Relaxed structures from a DFT study of a Ga dangling bond (backed by two As and one O) near the interface of Al2O3 on Ga-terminated GaAs(001)

They can include metastable forms and reference structures, such as a clean host or a free molecule. Learned potentials proposed many of the starting structures, and made any amorphous part.

A reaction's end (Al56As48Ga56H3O95, charge +1), relaxed in HSE06:
258
Lattice="11.3358 0 0 0 11.3358 0 -0.0466 0.1965 31.2178" pbc="T T T"
Ga 8.622 8.659 0.142
Ga 11.168 10.894 0.087
Ga 8.142 2.755 0.231
O 1.698 4.019 0.23
Ga 2.574 8.767 0.207
Ga 5.819 5.538 0.28
Ga 5.254 0.472 0.47
H 1.02 1.013 0.773
Ga 2.963 3.004 0.974
As 9.782 4.315 1.359
As 1.255 7.126 1.462
As 7.058 7.273 1.491
As 4.104 10.028 1.66
As 9.844 9.978 1.808
As 6.946 1.478 1.854
As 4.43 4.527 1.965
As 1.471 1.53 2.14
Ga 8.449 5.75 2.925
Ga 11.135 3.082 3.036
Ga 5.607 8.612 3.01
Ga 2.699 5.861 3.053
Ga 11.325 8.482 3.082
Ga 8.417 0.091 3.207
Ga 5.699 2.974 3.334
Ga 2.848 11.253 3.321
As 9.84 1.58 4.512
As 1.33 4.377 4.472
As 9.842 7.114 4.461
As 4.163 7.242 4.474
As 6.997 9.967 4.531
As 4.199 1.507 4.61
As 7.133 4.438 4.575
As 1.315 9.911 4.596
Ga 11.257 0.109 5.924
Ga 5.59 5.809 5.908
Ga 11.267 5.762 5.943
Ga 8.441 8.542 5.923
Ga 5.627 0.084 6
Ga 2.731 2.943 5.954
Ga 8.467 2.962 5.997
Ga 2.787 8.579 6.006
As 4.188 4.368 7.323
As 9.849 10.004 7.319
As 1.335 1.502 7.362
As 7.039 1.53 7.376
As 9.881 4.354 7.395
As 1.349 7.165 7.377
As 7.006 7.176 7.366
As 4.192 10.014 7.394
Ga 2.764 0.09 8.801
Ga 8.459 0.086 8.766
Ga 5.589 2.945 8.776
Ga 11.264 2.913 8.804
Ga 2.786 5.763 8.78
Ga 8.425 5.751 8.792
Ga 5.609 8.599 8.807
Ga 11.273 8.614 8.784
As 4.191 1.511 10.188
As 9.852 1.482 10.214
As 1.367 4.337 10.159
As 7.01 4.338 10.217
As 4.176 7.194 10.212
As 9.837 7.193 10.179
As 1.355 10.009 10.231
As 7.046 10.025 10.179
Ga 5.633 0.093 11.598
Ga 2.748 2.918 11.584
Ga 8.399 2.867 11.634
Ga 5.605 5.793 11.628
Ga 11.292 5.773 11.55
Ga 8.432 8.607 11.62
Ga 11.284 0.099 11.664
Ga 2.77 8.592 11.687
As 9.892 4.318 12.918
As 4.145 4.35 12.958
As 6.981 7.256 13.05
As 4.251 10.038 13.04
As 1.375 1.537 13.058
As 6.987 1.462 13.104
As 1.322 7.129 13.052
As 9.874 9.977 13.054
Ga 8.485 5.76 14.245
Ga 2.881 0.162 14.441
Ga 5.482 2.949 14.41
Ga 11.271 2.99 14.442
Ga 2.772 5.704 14.452
Ga 11.302 8.589 14.505
Ga 8.429 11.316 14.496
Ga 5.54 8.614 14.599
As 6.988 4.443 15.58
As 9.867 1.493 15.795
As 9.83 7.045 15.824
As 1.577 9.965 15.781
As 3.995 7.199 15.899
As 4.115 1.643 15.992
As 1.355 4.316 15.957
As 7.083 9.956 16.08
Ga 8.215 2.888 16.894
Ga 0.218 0.195 16.973
Ga 5.615 5.826 17.046
Ga 5.813 0.395 17.23
Ga 0.157 5.98 17.326
Ga 8.199 8.025 17.342
Ga 2.376 2.718 17.603
Ga 2.638 8.583 17.691
O 6.991 1.774 17.89
O 6.658 7.167 17.95
O 0.896 7.684 17.902
H 5.023 4.755 18.04
O 1.289 1.234 18.181
O 11.165 10.413 18.429
O 8.701 3.682 18.46
O 4.306 8.387 18.651
O 4.794 11.219 18.694
Al 11.097 8.707 18.806
O 11.248 5.077 18.92
O 9.42 8.016 18.853
O 2.824 3.877 18.998
O 2.317 9.979 19.212
Al 7.543 2.434 19.5
Al 5.812 7.617 19.54
Al 1.118 11.288 19.548
Al 10.021 3.874 19.681
Al 4.016 9.745 19.791
Al 5.212 0.778 20.11
O 6.38 3.775 20.077
Al 4.381 4.035 20.074
Al 1.375 4.747 20.117
O 4.927 6.057 20.222
O 6.922 0.747 20.321
O 9.126 2.306 20.319
O 0.334 3.168 20.346
O 1.883 6.589 20.277
O 7.342 6.91 20.394
O 6.063 9.3 20.453
Al 8.879 7.689 20.573
O -0.028 8.59 20.582
O 4.352 2.221 20.686
Al 7.22 5.2 20.798
O 10.898 11.276 20.779
O 9.035 4.915 20.857
O 1.855 0.881 20.993
Al 3.468 6.686 21.03
O 8.733 9.367 21.106
O 3.822 8.439 21.167
Al 7.329 10.497 21.205
O 4.278 11.01 21.185
O 3.085 4.648 21.265
Al 9.735 1.119 21.352
Al 0.576 7.07 21.397
O 0.301 5.295 21.642
Al 10.398 9.794 21.585
Al 0.893 2.2 21.657
Al 3.385 1.179 21.813
O 9.883 7.139 22.046
O 8.568 0.236 22.23
Al 5.023 9.267 22.236
Al 9.986 5.267 22.381
O 6.75 5.201 22.518
O 10.766 1.841 22.617
O 2.16 2.734 22.806
O 6.472 10.322 22.846
O 3.549 6.542 22.904
Al 2.98 4.471 23.017
O 1.054 7.684 23.003
O 6.035 7.869 23.037
O 6.677 2.105 23.262
O 9.02 3.857 23.313
Al 5.389 6.181 23.316
O 10.74 9.675 23.324
O 3.982 0.854 23.456
Al 7.229 3.793 23.495
O 4.624 4.364 23.615
O 3.726 9.402 23.598
Al 7.657 0.345 23.752
Al 10.654 7.622 23.808
Al 2.656 7.914 23.763
Al 9.836 2.455 23.992
O 10.632 5.828 24.016
Al 7.129 8.865 24.081
O 1.485 0.68 24.264
Al 5.334 1.622 24.266
Al 3.077 10.891 24.443
O 2.021 4.431 24.54
Al 0.376 10.662 24.458
Al 1.531 2.56 24.589
O 8.235 10.19 24.578
O 8.769 7.811 24.684
O 8.757 1.395 24.838
O 11.155 3.077 24.952
O 1.759 9.69 25.001
O 6.812 4.205 25.145
O 5.3 6.274 25.072
O 6.416 0.499 25.21
Al 5.001 4.451 25.396
Al 10.873 4.799 25.377
O 2.326 7.177 25.445
O 4.681 2.644 25.516
Al 9.48 9.376 25.488
O 11.017 8.163 25.562
O 6.11 8.95 25.622
O 10.607 10.769 25.815
O 3.982 11.388 25.931
Al 2.243 5.456 25.982
Al 1.336 8.454 26.194
O 9.397 5.124 26.322
Al 5.856 7.324 26.328
Al 7.781 1.156 26.404
O 2.025 2.292 26.354
Al 5.641 10.52 26.353
Al 8.97 7.092 26.482
Al 3.699 1.724 26.586
O 3.743 4.867 26.639
Al 7.604 4.569 26.686
O 0.629 5.226 26.72
O 7.347 6.5 26.81
O 7.918 2.782 27.035
O 8.887 8.909 27.096
Al 10.524 11.079 27.535
O 4.605 7.224 27.568
O 6.662 11.499 27.611
Al 0.858 2.289 27.739
O 2.084 9.009 27.723
O 9.06 0.675 27.796
O 6.053 4.529 27.783
O 4.829 9.836 27.838
O 0.69 0.545 28.003
O 10.676 3.153 27.978
O 9.956 6.909 27.98
Al 10.417 5.167 28.066
O 4.337 1.678 28.208
Al 4.516 5.528 28.243
Al 9.013 2.664 28.412
Al 3.747 8.535 28.361
O 10.999 9.712 28.524
O 8.643 4.513 28.741
Al 9.667 8.533 28.739
Al 4.846 11.324 28.739
Al 1.446 10.348 28.858
O 1.843 2.812 29.1
O 3.103 5.299 29.178
Al 7.69 11.465 29.197
Al 6.968 4.883 29.254
O 3.024 11.28 29.278
Al 3.125 1.707 29.517
O 0.121 5.344 29.558
O 5.73 6.079 29.698
O 8.434 9.865 29.735
Al 1.72 4.542 29.778
O 8.304 1.851 29.87
O 3.5 8.447 30.036
O 6.004 11.466 30.072
H 10.724 0.907 30.355
O 9.784 7.729 30.454
O 1.172 10.088 30.648
O 6.899 4.24 30.889
O 3.892 1.954 31.065
Ga 10.859 6.251 31.102

A reaction's end (Al56As48Ga56H3O95, charge +1), relaxed in HSE06:
258
Lattice="11.3358 0 0 0 11.3358 0 -0.0466 0.1965 31.2178" pbc="T T T"
Ga 8.633 8.667 0.111
Ga 8.144 2.76 0.245
O 1.686 4.022 0.222
Ga 2.615 8.768 0.229
Ga 5.802 5.518 0.292
Ga 5.263 0.469 0.464
Ga 0.376 11.021 0.727
Ga 2.911 2.933 0.935
As 9.801 4.3 1.371
As 1.247 7.141 1.461
As 7.063 7.271 1.485
As 4.109 10.053 1.696
As 9.815 10.019 1.755
As 6.949 1.472 1.86
As 4.38 4.473 1.944
As 1.407 1.407 2.01
Ga 8.456 5.744 2.918
Ga 11.179 3.01 3.018
Ga 2.693 5.853 3.044
Ga 5.613 8.608 3.011
Ga 11.299 8.504 3.078
Ga 8.42 0.087 3.227
Ga 5.697 2.978 3.327
Ga 2.838 11.323 3.35
As 9.847 1.572 4.519
As 1.332 4.358 4.453
As 9.839 7.115 4.456
As 4.165 7.231 4.464
As 6.997 9.961 4.538
As 4.224 1.521 4.634
As 7.134 4.44 4.567
As 1.32 9.918 4.589
Ga 11.261 0.101 5.928
Ga 5.591 5.806 5.905
Ga 11.273 5.751 5.924
Ga 8.443 8.541 5.927
Ga 5.635 0.079 6.011
Ga 2.735 2.95 5.955
Ga 8.468 2.962 5.991
Ga 2.787 8.572 5.994
As 4.192 4.37 7.327
As 9.853 9.999 7.323
As 1.339 1.502 7.36
As 7.048 1.529 7.379
As 9.883 4.355 7.387
As 1.351 7.157 7.366
As 7.006 7.173 7.366
As 4.189 10.007 7.389
Ga 2.765 0.088 8.798
Ga 8.465 0.085 8.769
Ga 5.593 2.943 8.775
Ga 11.266 2.913 8.799
Ga 8.428 5.749 8.79
Ga 2.788 5.764 8.779
Ga 5.609 8.597 8.806
Ga 11.277 8.606 8.779
As 4.193 1.508 10.186
As 9.858 1.482 10.214
As 1.368 4.337 10.157
As 7.013 4.336 10.216
As 4.177 7.194 10.212
As 9.839 7.19 10.177
As 1.357 10.005 10.228
As 7.047 10.024 10.177
Ga 11.294 5.771 11.549
Ga 5.635 0.091 11.597
Ga 2.75 2.917 11.58
Ga 8.402 2.866 11.634
Ga 5.608 5.792 11.626
Ga 8.434 8.606 11.617
Ga 11.288 0.097 11.662
Ga 2.772 8.592 11.687
As 9.894 4.317 12.918
As 4.146 4.348 12.956
As 6.984 7.255 13.048
As 4.253 10.038 13.04
As 1.377 1.535 13.057
As 6.989 1.461 13.103
As 1.324 7.128 13.051
As 9.876 9.976 13.052
Ga 8.486 5.76 14.245
Ga 2.884 0.162 14.44
Ga 5.484 2.948 14.408
Ga 11.274 2.989 14.44
Ga 2.774 5.703 14.451
Ga 11.303 8.588 14.503
Ga 8.431 11.315 14.494
Ga 5.542 8.613 14.598
As 6.989 4.443 15.579
As 9.868 1.492 15.794
As 9.831 7.045 15.823
As 1.578 9.966 15.779
As 3.996 7.198 15.897
As 4.117 1.645 15.992
As 1.355 4.316 15.956
As 7.085 9.955 16.079
Ga 8.216 2.888 16.893
Ga 0.22 0.195 16.973
Ga 5.617 5.825 17.046
Ga 5.815 0.396 17.226
Ga 0.158 5.98 17.325
Ga 8.201 8.026 17.342
Ga 2.377 2.719 17.602
Ga 2.639 8.583 17.687
O 6.992 1.775 17.889
O 6.66 7.167 17.95
O 0.897 7.684 17.902
H 5.024 4.755 18.042
O 1.289 1.235 18.181
O 11.166 10.414 18.429
O 8.702 3.684 18.459
O 4.308 8.388 18.648
O 4.797 11.218 18.69
Al 11.099 8.708 18.806
O 11.248 5.079 18.92
O 9.421 8.017 18.854
O 2.823 3.879 18.998
O 2.318 9.98 19.211
Al 7.544 2.437 19.499
Al 5.813 7.617 19.539
Al 1.119 11.289 19.546
Al 10.022 3.876 19.681
Al 4.016 9.745 19.787
Al 5.215 0.778 20.104
O 6.381 3.777 20.078
Al 4.382 4.038 20.072
Al 1.376 4.748 20.116
O 4.927 6.057 20.222
O 6.923 0.747 20.32
O 9.127 2.308 20.319
O 0.334 3.17 20.346
O 1.883 6.59 20.277
O 7.343 6.911 20.395
O 6.066 9.3 20.452
Al 8.88 7.691 20.573
O -0.026 8.592 20.583
O 4.353 2.221 20.681
Al 7.221 5.201 20.799
O 10.899 11.277 20.78
O 9.036 4.915 20.858
O 1.855 0.883 20.992
Al 3.468 6.687 21.03
O 8.734 9.368 21.108
O 3.825 8.439 21.163
Al 7.331 10.499 21.203
O 4.28 11.011 21.18
O 3.086 4.65 21.265
Al 9.736 1.121 21.351
Al 0.576 7.071 21.397
O 0.303 5.296 21.644
Al 10.4 9.795 21.586
Al 0.893 2.202 21.657
Al 3.388 1.178 21.805
O 9.885 7.141 22.046
O 8.569 0.238 22.229
Al 5.026 9.266 22.232
Al 9.988 5.269 22.381
O 6.751 5.205 22.52
O 10.766 1.843 22.617
O 2.157 2.739 22.807
O 6.474 10.323 22.845
O 3.546 6.546 22.906
Al 2.978 4.474 23.017
O 1.054 7.686 23.004
O 6.036 7.87 23.037
O 6.678 2.11 23.259
O 9.02 3.86 23.316
Al 5.387 6.183 23.316
O 10.738 9.679 23.327
O 3.983 0.855 23.448
Al 7.229 3.797 23.497
O 4.623 4.369 23.613
O 3.727 9.403 23.594
Al 7.656 0.348 23.75
Al 10.657 7.622 23.808
Al 2.654 7.917 23.768
Al 9.835 2.456 23.991
O 10.632 5.829 24.017
Al 7.13 8.868 24.08
O 1.488 0.681 24.259
Al 5.332 1.627 24.259
Al 3.079 10.892 24.434
O 2.022 4.431 24.544
Al 0.38 10.663 24.457
Al 1.529 2.562 24.587
O 8.236 10.195 24.578
O 8.771 7.815 24.681
O 8.756 1.397 24.839
O 11.153 3.077 24.954
O 1.763 9.69 24.998
O 6.807 4.206 25.147
O 5.296 6.277 25.073
O 6.413 0.503 25.204
Al 4.996 4.454 25.395
Al 10.868 4.798 25.377
O 4.669 2.647 25.506
O 2.323 7.182 25.453
Al 9.487 9.382 25.479
O 11.02 8.168 25.559
O 6.11 8.952 25.618
O 10.619 10.773 25.82
O 3.981 11.386 25.922
Al 2.239 5.46 25.985
Al 1.335 8.464 26.202
O 9.392 5.123 26.321
Al 5.852 7.329 26.328
Al 5.638 10.522 26.345
Al 7.777 1.154 26.4
O 2.014 2.276 26.358
Al 8.968 7.101 26.478
Al 3.694 1.718 26.576
O 3.74 4.869 26.64
Al 7.599 4.574 26.69
O 0.624 5.223 26.721
O 7.345 6.509 26.808
O 7.906 2.78 27.038
O 8.902 8.922 27.09
Al 10.514 11.061 27.543
O 4.601 7.232 27.57
O 6.657 11.497 27.603
Al 0.847 2.293 27.74
O 2.071 9.025 27.736
O 9.053 0.666 27.795
O 6.048 4.538 27.783
O 4.824 9.839 27.83
O 10.666 3.158 27.98
O 9.952 6.911 27.973
O 0.646 0.563 28.064
Al 10.41 5.171 28.062
O 4.342 1.678 28.193
Al 4.509 5.536 28.244
Al 9.002 2.67 28.411
Al 3.735 8.546 28.355
O 11.008 9.704 28.54
O 8.631 4.515 28.738
Al 9.669 8.533 28.74
Al 4.844 11.324 28.733
Al 1.419 10.362 28.904
O 1.841 2.817 29.099
O 3.086 5.319 29.166
Al 7.687 11.449 29.184
Al 6.958 4.884 29.259
O 3.015 11.289 29.263
Al 3.132 1.713 29.497
O 0.111 5.345 29.555
O 5.713 6.071 29.709
O 8.416 9.843 29.702
Al 1.713 4.555 29.772
O 8.336 1.835 29.882
O 3.495 8.462 30.031
O 6.008 11.461 30.063
O 9.779 7.715 30.447
H 10.52 1.367 30.465
H 11.178 1.716 30.597
O 1.192 10.171 30.722
O 6.894 4.23 30.888
O 3.922 1.957 31.031
Ga 10.853 6.246 31.106
